Relaxed structures: Fm-3m Rb2SnCl6(110) on F-43m ZnSe(110)

1 cell of Rb2SnCl6(110) on 3 of ZnSe(110), with [1-10] along [1-1-2]; the film is strained by −2.5% and −2.5% in the plane and +2.1% along its normal. The learned potential PET-MAD placed the film on the substrate, for up to three pairs of terminations. DFT then relaxed up to 6 Å on each side of the interface, with the rest of the substrate held and the rest of the film rigid, and the same atoms of each slab alone.

The strained slab of Fm-3m Rb2SnCl6(110) alone (36 Cl, 12 Rb and 6 Sn atoms), relaxed in r2SCAN+rVV10:
54
Lattice="3.9914 5.6447 0 -7.9828 5.6447 0 0 0 34.56" pbc="T T F"
Cl -1.579 4.783 6.516
Cl 0.468 7.677 6.516
Sn -0.554 6.229 8.143
Cl 1.445 4.815 8.232
Cl -2.553 7.643 8.236
Rb -0.65 2.064 8.383
Rb -4.449 4.75 8.388
Cl -1.521 4.859 9.976
Cl 0.415 7.597 9.975
Cl -5.557 7.621 10.107
Cl -3.534 10.481 10.107
Rb 1.399 4.848 11.834
Rb -2.506 7.611 11.835
Cl -0.546 1.989 11.863
Cl -4.552 4.824 11.864
Sn -6.541 6.229 11.859
Cl -5.554 7.627 13.594
Cl -3.535 10.475 13.594
Cl -1.541 4.832 13.728
Cl 0.435 7.625 13.729
Rb -0.537 1.983 15.472
Rb -4.562 4.833 15.47
Cl 1.43 4.818 15.47
Sn -0.553 6.229 15.47
Cl -2.535 7.641 15.469
Cl -1.54 4.83 17.212
Cl 0.433 7.627 17.212
Cl -5.552 7.625 17.346
Cl -3.537 10.477 17.346
Cl -0.539 1.996 19.087
Cl -4.557 4.818 19.088
Rb 1.425 4.833 19.088
Sn -6.54 6.229 19.088
Rb -2.533 7.628 19.089
Cl -5.554 7.627 20.829
Cl -3.535 10.475 20.83
Cl -1.541 4.832 20.964
Cl 0.435 7.625 20.964
Rb -0.516 1.97 22.717
Rb -4.584 4.846 22.718
Cl 1.434 4.821 22.697
Sn -0.553 6.229 22.696
Cl -2.542 7.638 22.697
Cl -1.535 4.84 24.457
Cl 0.428 7.617 24.457
Cl -5.57 7.594 24.593
Cl -3.516 10.505 24.599
Rb 1.532 4.754 26.179
Rb -2.639 7.707 26.192
Cl -0.556 1.998 26.344
Cl -4.539 4.811 26.353
Sn -6.54 6.228 26.423
Cl -5.527 7.674 28.057
Cl -3.569 10.437 28.059
